Relaxed structures: amorphous Al41Hf22Sc21Si16 oxide

A learned potential made each cell by melting and quenching, and DFT then relaxed it at 0 K.

A cell of the glass, with its volume free (Al16Hf8O64Sc8Si6), relaxed in r2SCAN+rVV10:
102
Lattice="10.5686 0 0 0 10.5686 0 0 0 10.5686" pbc="T T T"
O 3.034 1.992 0.044
O 4.639 4.505 0.06
Sc 5.943 8.055 0.125
Al 7.276 2.323 0.374
O 9.991 5.054 0.378
Hf 8.304 6.288 0.65
O 9.636 10.487 0.775
O 7.604 8.18 1.16
O 1.873 4.699 1.346
O 4.427 6.882 1.306
Al 9.308 8.803 1.38
Si 1.746 9.734 1.503
Si 0.271 4.344 1.578
O 0.529 2.731 1.67
O 6.239 3.027 1.707
Al 5.477 4.622 1.675
O 8.496 2.188 1.769
O 0.553 8.665 1.775
Hf 2.587 2.51 1.871
O 7.05 5.506 2.09
O 1.551 0.605 2.223
O 2.871 8.903 2.306
O 9.338 6.973 2.429
O 5.358 9.101 2.448
Sc 10.082 1.145 2.501
Si 4.189 7.992 2.475
O 4.188 4.287 2.85
O 4.096 1.541 2.932
Al 7.328 2.615 3.045
O 10.022 4.527 3.015
O 9.425 9.704 3.153
Hf 0.318 7.852 3.675
O 7.032 1.044 3.76
Hf 8.425 5.74 3.812
O 1.417 6.231 3.786
Hf 5.217 0.02 3.887
O 3.931 7.282 3.932
O 2.336 3.279 4.018
Al 4.145 2.861 4.22
O 7.348 3.866 4.283
Hf 3.091 5.397 4.541
O 10.07 1.867 4.6
Sc 8.318 10.317 4.625
Sc 0.467 3.791 4.796
O 9.39 7.363 4.911
O 6.711 9.268 4.934
O 6.76 6.284 4.981
O 1.422 8.751 5.144
O 4.022 9.771 5.17
O 4.88 1.646 5.297
O 4.68 4.263 5.296
Al 3.148 8.33 5.273
Al 6.358 4.62 5.617
O 9.437 5.052 5.586
Al 6.702 7.8 5.879
O 1.896 4.762 6.014
O 3.301 6.868 6.298
O 9.345 10.384 6.316
Al 10.078 1.545 6.436
Al 9.441 6.673 6.628
O 0.183 3.264 6.901
Al 5.127 1.336 6.958
O 8.064 7.758 7.032
Sc 0.602 9.427 6.969
O 1.036 0.821 7.082
O 8.565 2.35 7.144
Al 9.068 4.075 7.098
O 7.344 4.699 7.091
O 5.442 7.957 7.054
Si 4.392 6.849 7.54
O 0.222 7.5 7.487
O 6.604 0.484 7.587
Al 1.693 4.022 7.583
O 5.688 2.804 7.753
O 5.001 5.398 7.864
Sc 8.019 9.542 7.946
O 2.779 2.781 8.124
O 9.523 5.467 8.123
O 2.279 9.363 8.195
O 4.157 0.675 8.285
Al 7.27 2.104 8.337
Al 6.542 4.991 8.667
Hf 2.102 0.961 8.821
O 9.812 9.929 8.773
O 1.748 5.134 8.981
O 3.789 7.283 8.986
Hf 0.268 6.551 9.26
Al 5.449 10.504 9.297
Sc 4.455 2.84 9.427
O 6.772 9.348 9.464
O 7.242 3.608 9.6
Si 2.87 8.671 9.578
O 8.306 1.357 9.673
O 0.39 1.567 9.676
O 6.828 6.332 9.833
Si 9.726 0.568 9.86
O 5.872 1.441 10.147
O 4.329 9.324 10.139
O 1.876 7.491 10.279
O 9.616 7.644 10.4
Sc 3.037 5.753 10.526
O 2.02 9.964 10.491

A cell of the glass, with its volume free (Al14Hf8O61Sc8Si6), relaxed in r2SCAN+rVV10:
97
Lattice="10.6271 0 0 0 10.6271 0 0 0 10.6271" pbc="T T T"
O 8.692 8.73 0.192
Sc 6.562 8.804 0.21
O 2.649 9.093 0.255
O 9.198 4.527 0.398
O 2.352 1.281 0.602
O 5.632 2.691 0.677
Al 2.768 5.198 0.653
O 4.228 6.227 0.988
O 10.219 6.805 1.124
O 6.405 0.097 1.235
Hf 5.705 4.732 1.237
O 10.341 2.574 1.274
O 7.082 6.3 1.491
Hf 3.906 1.917 1.743
O 1.441 4.903 1.816
Al 10.305 5.157 1.762
Hf 9.832 8.665 1.831
Hf 0.657 0.997 1.929
O 5.504 8.572 1.899
Si 2.654 9.199 1.896
O 3.743 3.949 1.996
O 9.345 0.011 2.217
O 1.111 9.579 2.278
O 3.691 10.419 2.335
Al 4.541 7.259 2.394
O 2.954 7.856 2.696
Al 5.502 10.232 2.676
O 6.682 4.178 2.887
O 2.197 2.128 2.972
Al 2.228 3.958 3.149
O 8.586 7.907 3.056
O 5.315 1.512 3.173
O 9.273 5.178 3.192
Hf 7.548 6.245 3.556
Al 6.591 2.636 3.691
O 5.241 6.376 3.729
Al 9.021 0.582 3.824
O 8.264 2.138 3.892
O 0.111 0.954 4.047
O 0.702 3.764 4.061
O 6.238 9.745 4.153
Sc 9.407 3.73 4.641
O 3.286 4.268 4.584
Al 1.052 2.204 4.835
Al 4.086 5.865 5.029
O 8.596 10.084 5.133
O 6.108 2.946 5.322
O 7.857 4.819 5.338
Si 7.155 9.2 5.32
O 7.549 7.601 5.371
O 2.473 1.624 5.631
O 2.971 7.03 5.637
Hf 4.199 2.862 5.878
O 5.134 5.015 6.126
O 10.528 7.775 6.056
O 10.513 2.682 6.158
O 1.704 9.792 6.209
Al 1.676 7.921 6.306
Sc 10.168 9.759 6.417
Si 6.643 4.424 6.452
O 4.322 0.822 6.736
O 6.519 9.529 6.767
Si 2.681 0.39 6.881
Sc 8.712 7.117 7.156
O 7.15 5.744 7.443
O 6.471 3.324 7.667
O 3.697 3.451 7.652
O 9.847 0.633 7.798
Al 0.162 2.127 7.785
O 1.477 5.162 7.844
O 9.12 8.904 7.931
O 1.743 1.249 8.003
O 1.574 7.761 8.124
O 3.229 9.896 8.211
Hf 5.352 10.28 8.176
Al 3.083 4.878 8.445
O 4.273 6.254 8.514
Al 6.045 6.161 8.757
Si 0.905 6.366 8.754
O 9.918 6.409 8.821
Sc 5.155 3.206 9.136
O 10.399 2.983 9.227
Sc 3.301 7.913 9.343
O 5.16 1.242 9.427
O 7.162 7.333 9.405
Hf 9.083 10.286 9.385
O 7.099 10.426 9.426
O 5.065 8.772 9.491
Sc 1.977 0.119 9.743
O 6.22 4.844 9.928
O 3.403 4.126 10.031
O 1.893 6.313 10.096
O 8.277 1.895 10.343
Sc 8.575 6.46 10.504
O 0.138 10.598 10.529
Al 6.613 1.245 10.591
Si 9.501 2.974 10.556

A cell of the glass, with its volume free (Al15Hf8O61Sc7Si6), relaxed in r2SCAN+rVV10:
97
Lattice="10.4735 0 0 0 10.4735 0 0 0 10.4735" pbc="T T T"
O 10.369 5.798 0.126
Hf 8.705 1.621 0.181
O 0.857 8.176 0.169
O 3.134 2.243 0.385
Sc 2.945 4.348 0.539
Al 7.797 9.161 0.505
O 8.554 7.541 0.746
Si 0.251 9.574 0.706
O 1.552 0.087 0.875
O 7.843 3.307 0.956
Si 0.891 6.774 0.957
Al 4.283 1.076 1.147
O 5.5 2.351 1.072
O 2.42 6.222 1.147
O 7.713 0.261 1.331
O 6.238 8.48 1.316
O 0.796 3.922 1.372
Hf 7.019 6.471 1.898
O 9.611 1.848 2.014
Si 6.637 3.091 2
O 10.243 9.537 2.258
O 6.026 4.531 2.416
O 4.025 0.195 2.586
O 0.569 6.913 2.551
O 5.226 6.708 2.771
O 3.044 8.341 2.849
Sc 9.96 3.622 2.884
Hf 5 8.835 2.934
Sc 2.001 10.225 2.902
O 8.549 5.179 2.981
Al 2.341 6.738 3.045
Sc 8.505 0.678 3.227
O 6.986 2.195 3.309
O 1.791 1.6 3.418
O 3.034 5.183 3.591
O 7.72 7.541 3.591
Sc 9.933 8.266 3.829
O 6.343 10.272 3.888
Hf 4.968 5.155 4.193
O 0.71 4.135 4.484
Al 8.217 6.03 4.477
O 1.091 9.347 4.504
O 8.766 9.657 4.554
Al 5.932 1.433 4.696
O 9.566 1.997 4.684
O 5.151 3.201 4.835
O 5.409 8.151 4.787
Al 7.152 8.917 4.816
O 1.779 7.02 4.862
Hf 1.153 2.199 5.102
O 6.772 5.488 5.298
O 9.459 6.815 5.349
Hf 2.095 5.132 5.616
Si 1.711 8.446 5.7
O 4.455 0.998 5.788
O 4.062 5.807 5.944
O 7.127 1.32 6.04
O 2.71 3.27 6.072
O 1.58 0.597 6.302
Al 8.734 2.028 6.289
O 3.182 8.766 6.271
Al 4.374 2.726 6.439
O 7.07 8.674 6.555
Sc 5.139 7.712 6.664
O 8.372 3.835 6.755
Al 6.799 4.677 6.874
O 0.684 8.304 6.933
O 0.583 5.41 7.024
Al 10.078 6.95 6.987
O 0.084 2.593 7.087
Hf 3.386 0.11 7.286
O 9.187 0.585 7.428
O 5.688 3.463 7.47
Al 0.426 0.881 7.641
Al 9.917 4.168 7.591
Sc 7.312 10.29 7.668
O 6.132 6.006 7.868
O 4.927 9.421 7.939
O 3.973 1.889 8.115
O 8.949 6.659 8.221
O 1.759 0.457 8.726
O 7.128 1.637 9.19
Hf 5.382 2.543 9.325
O 9.423 4.172 9.29
Si 5.632 5.945 9.42
O 7.069 9.231 9.396
O 1.753 4.264 9.509
O 4.835 7.317 9.671
Al 5.329 9.039 9.675
O 4.785 4.578 9.859
Al 8.768 6.295 9.872
O 0.196 2.24 10.025
Al 1.747 1.393 10.198
O 9.543 10.11 10.232
O 4.654 0.073 10.278
Si 0.313 4.021 10.255
O 7.029 5.811 10.318

A cell of the glass, with its volume free (Al16Hf8O64Sc8Si6), relaxed in r2SCAN+rVV10:
102
Lattice="10.6895 0 0 0 10.6895 0 0 0 10.6895" pbc="T T T"
O 1.38 2.852 0.179
Sc 7.075 0.098 0.427
O 3.527 4.831 0.459
O 9.541 6.132 0.499
O 9.77 8.776 0.45
O 4.788 0.927 0.626
Sc 3.409 2.563 0.6
Hf 10.654 4.367 0.63
O 8.742 3.79 0.848
Al 2.607 6.352 0.811
Al 0.672 1.354 1.375
Hf 3.607 10.105 1.396
O 1.192 5.684 1.725
O 3.26 7.715 1.68
O 2.443 1.109 1.752
O 7.328 1.55 1.8
O 6.592 4.548 2.047
Al 7.752 3.188 2.14
Al 9.765 9.314 2.131
O 10.194 0.311 2.203
O 0.027 2.907 2.211
O 7.984 9.631 2.3
O 6.89 7.139 2.614
O 5.18 9.365 2.579
Si 6.279 5.745 3.091
Al 0.72 6.667 3.12
O 10.532 8.108 3.069
O 4.642 5.871 3.317
Al 6.735 8.828 3.304
O 2.631 9.635 3.255
Sc 8.227 0.729 3.473
Hf 3.938 8.022 3.521
O 2.354 3.824 3.615
O 8.246 2.957 3.833
Hf 0.476 3.453 4.045
Al 3.266 5.133 4.105
O 2.288 6.673 4.1
O 10.558 5.551 4.231
Al 2.333 0.229 4.412
O 1.165 1.562 4.485
O 6.844 5.341 4.613
O 6.939 10.155 4.64
O 5.844 7.945 4.779
O 9.497 0.11 4.853
O 4.016 0.543 4.912
O 5.848 2.46 4.959
Al 7.192 3.578 5.164
O 3.533 8.408 5.534
Al 10.085 6.596 5.635
O 8.589 7.519 5.6
Al 6.949 6.855 5.723
Si 4.664 1.779 5.808
O 10.235 3.064 5.82
O 3.386 5.34 5.861
Al 2.534 7.014 5.985
O 0.777 7.806 5.985
O 1.586 10.362 5.957
Hf 5.12 9.597 6.146
Hf 10.635 1.125 6.153
Sc 8.341 9.721 6.154
O 3.439 2.77 6.258
O 7.936 3.992 6.677
Si 0.942 9.19 6.865
O 5.467 4.075 7.006
Si 3.882 4.183 6.976
O 10.516 5.565 6.958
O 5.11 0.825 7.078
O 8.36 0.928 7.086
O 6.752 9.097 7.188
O 10.178 9.851 7.226
O 6.479 6.485 7.343
O 2.525 7.009 7.693
Hf 9.707 3.822 7.797
O 0.562 1.989 7.915
Al 6.819 4.811 7.912
O 4.321 9.209 7.993
O 3.267 4.507 8.411
O 1.547 9.194 8.355
Sc 0.824 6.339 8.589
Si 8.06 1.197 8.671
O 8.358 5.043 8.849
O 9.96 7.677 8.95
Sc 6.113 7.977 8.872
O 8.878 2.499 9.084
Al 3.029 8.183 9.056
Hf 4.686 0.265 9.177
O 6.533 1.275 9.29
O 0.266 4.554 9.346
O 3.195 1.701 9.414
Al 1.424 1.813 9.397
Sc 10.444 9.765 9.432
O 5.951 4.736 9.557
Al 4.3 5.295 9.612
O 4.443 7.05 9.554
O 8.586 10.616 9.604
O 1.878 7.107 10.123
O 5.903 9.561 10.135
O 7.575 7.342 10.199
O 3.248 9.633 10.228
O 0.648 0.55 10.398
Si 9.186 7.462 10.358
Sc 7.585 5.237 10.646

A cell of the glass, with its volume free (Al15Hf9O63Sc7Si6), relaxed in r2SCAN+rVV10:
100
Lattice="10.7331 0 0 0 10.7331 0 0 0 10.7331" pbc="T T T"
O 8.291 6.557 0.025
Hf 7.729 4.499 0.15
O 4.041 1.724 0.185
Si 2.989 2.952 0.245
Hf 9.028 0.283 0.417
O 3.897 4.243 0.574
O 1.775 5.757 0.625
O 6.131 8.503 0.59
Si 3.437 5.787 0.85
O 9.374 8.946 0.779
O 10.089 4.347 1.075
Al 7.015 7.101 1.052
O 1.652 2.89 1.169
Sc 6.011 1.474 1.424
O 6.304 5.597 1.366
O 6.843 3.3 1.672
O 4.754 10.347 1.729
O 2.183 0.293 1.806
O 7.509 0.028 1.893
Al 0.5 5.436 1.9
O 10.208 1.069 2.074
Al 6.304 9.47 2.127
Al 1.165 1.579 2.259
O 3.995 6.211 2.289
Al 9.43 8.129 2.333
O 10.562 6.882 2.482
O 7.657 7.779 2.545
O 2.85 8.591 2.507
Si 3.31 10.159 2.516
Al 5.9 4.495 2.719
O 1.694 5.164 3.253
O 5.684 1.624 3.364
O 4.414 3.947 3.575
O 9.726 9.283 3.592
Hf 2.852 7.051 3.683
Sc 9.512 0.512 3.829
O 5.922 9.102 3.803
O 1.631 2.239 3.869
O 6.713 5.349 4.081
O 3.464 10.524 4.099
Hf 2.701 3.86 4.412
Hf 6.843 7.399 4.505
O 7.748 0.569 4.792
Si 6.392 1.549 4.759
O 9.937 2.275 5.028
O 4.364 7.469 5.03
O 0.429 10.59 5.023
O 8.642 7.576 5.126
O 1.519 7.884 5.097
O 7.041 2.904 5.37
Hf 10.275 8.648 5.45
Hf 4.591 9.621 5.399
O 2.57 5.608 5.61
Hf 0.865 1.571 5.803
Al 6.883 4.688 5.793
O 5.609 0.622 5.879
O 6.532 6.437 6.33
Si 1.558 6.741 6.291
O 2.222 3.074 6.393
O 6.525 8.983 6.379
Al 7.438 10.487 6.356
O 10.711 6.667 6.547
Sc 8.752 2.604 6.632
O 9.092 9.851 6.596
O 5.352 4.394 6.663
O 8.457 4.557 6.722
Sc 4.4 6.252 6.931
O 3.324 9.474 6.88
O 10.406 1.511 7.455
Al 6.882 7.655 7.528
O 7.646 1.02 7.605
O 2.43 7.034 7.603
O 0.729 9.618 7.613
Al 2.229 3.898 7.981
Al 9.982 10.578 7.969
Sc 9.611 5.725 8.067
Si 2.283 9.813 8.066
O 5.336 7.525 8.341
O 2.552 0.645 8.401
Al 5.22 3.937 8.352
O 0.712 4.656 8.434
O 3.664 4.813 8.356
O 8.362 7.455 8.355
O 5.158 2.194 8.534
Al 6.529 1.079 8.936
Al 3.998 1.05 9.244
O 5.284 10.533 9.257
O 9.113 4.117 9.381
O 2.644 8.969 9.431
O 9.153 9.914 9.362
O 2.223 2.971 9.528
O 6.431 4.425 9.471
O 10.65 7.154 9.475
Sc 1.831 7.035 9.551
Al 9.195 8.055 9.893
Sc 4.698 8.598 9.868
O 10.236 1.589 10.223
Hf 0.098 3.426 10.162
O 7.357 1.364 10.442
O 3.793 6.867 10.461

A cell of the glass, with its volume free (Al15Hf8O64Sc9Si6), relaxed in r2SCAN+rVV10:
102
Lattice="10.5921 0 0 0 10.5921 0 0 0 10.5921" pbc="T T T"
O 0.25 8.37 0.114
O 10.182 0.515 0.152
O 6.141 4.832 0.359
Sc 2.868 5.875 0.629
O 2.675 1.625 0.717
Si 6.069 6.481 0.688
O 7.702 2.859 0.843
Hf 9.282 7.33 0.772
O 0.002 2.999 0.944
Sc 0.947 9.915 1.335
O 5.181 2.898 1.434
Si 7.03 9.845 1.356
Hf 9.126 1.641 1.514
Si 6.579 3.722 1.565
O 4.688 6.639 1.593
O 8.374 8.94 1.564
O 7.384 6.569 1.718
O 2.208 4.221 1.778
Al 0.464 4.305 1.982
O 10.416 5.976 1.997
O 5.691 9.261 2.113
O 2.236 6.977 2.337
Hf 3.337 2.682 2.426
O 7.531 0.378 2.479
O 2.634 9.577 2.624
O 10.323 0.34 2.707
O 0.051 8.395 2.696
O 6.838 4.336 3.024
Si 0.757 6.98 2.995
Hf 4.01 8.137 2.985
O 8.895 2.479 3.376
O 1.943 1.691 3.451
Al 7.651 6.124 3.547
O 0.437 3.928 3.635
O 4.394 1.353 3.799
Hf 9.146 9.49 3.769
Sc 6.002 0.014 3.892
O 4.24 3.904 3.897
Sc 0.109 1.964 4.218
O 8.462 7.61 4.159
Sc 2.836 0.106 4.298
O 8.669 4.954 4.487
O 0.604 6.447 4.529
O 6.157 6.6 4.457
O 4.451 9.457 4.494
Al 7.785 3.319 4.565
O 3.548 7.057 4.644
Al 5.164 5.175 4.699
O 6.642 1.691 4.886
Al 5.038 2.594 4.982
Al 10.388 4.825 4.976
O 7.402 9.701 5.077
O 9.586 0.463 5.169
O 0.148 9.024 5.243
O 6.219 3.955 5.512
O 1.458 0.625 5.918
O 0.415 3.21 5.94
Si 3.691 6.896 6.246
Hf 7.135 7.819 6.16
O 8.506 2.896 6.287
O 4.282 5.368 6.272
Si 0.108 10.304 6.324
O 3.881 2.607 6.374
Sc 7.861 0.775 6.479
Hf 0.294 7.395 6.479
O 10.22 5.383 6.695
Sc 1.911 2.377 6.986
O 2.254 6.792 6.963
O 8.988 7.728 6.972
O 4.783 7.758 7.055
O 7.202 6.042 7.196
Al 9.864 3.587 7.354
Al 4.048 4.058 7.402
O 9.677 0.299 7.505
Sc 7.088 3.945 7.486
O 0.898 9.277 7.637
O 6.771 9.162 7.673
O 6.868 1.545 7.971
O 2.38 4.256 7.961
Al 8.806 6.207 8.117
O 0.27 2.627 8.52
O 5.364 3.973 8.499
O 8.751 4.406 8.473
O 0.328 6.939 8.498
Al 1.729 5.838 8.611
Al 5.427 8.439 8.605
O 2.335 1.5 8.771
Sc 0.404 0.499 9.006
Al 6.054 0.531 9.14
O 4.633 9.938 9.125
Al 1.349 8.343 9.289
O 2.662 7.099 9.577
O 8.524 6.809 9.747
O 4.854 1.658 9.797
Al 3.399 0.541 9.861
O 5.845 7.397 9.989
O 2.024 9.909 10.039
Hf 1.66 3.141 10.128
Al 5.008 3.37 10.139
O 1.136 5.088 10.17
O 3.488 4.162 10.285
O 6.98 10.486 10.502
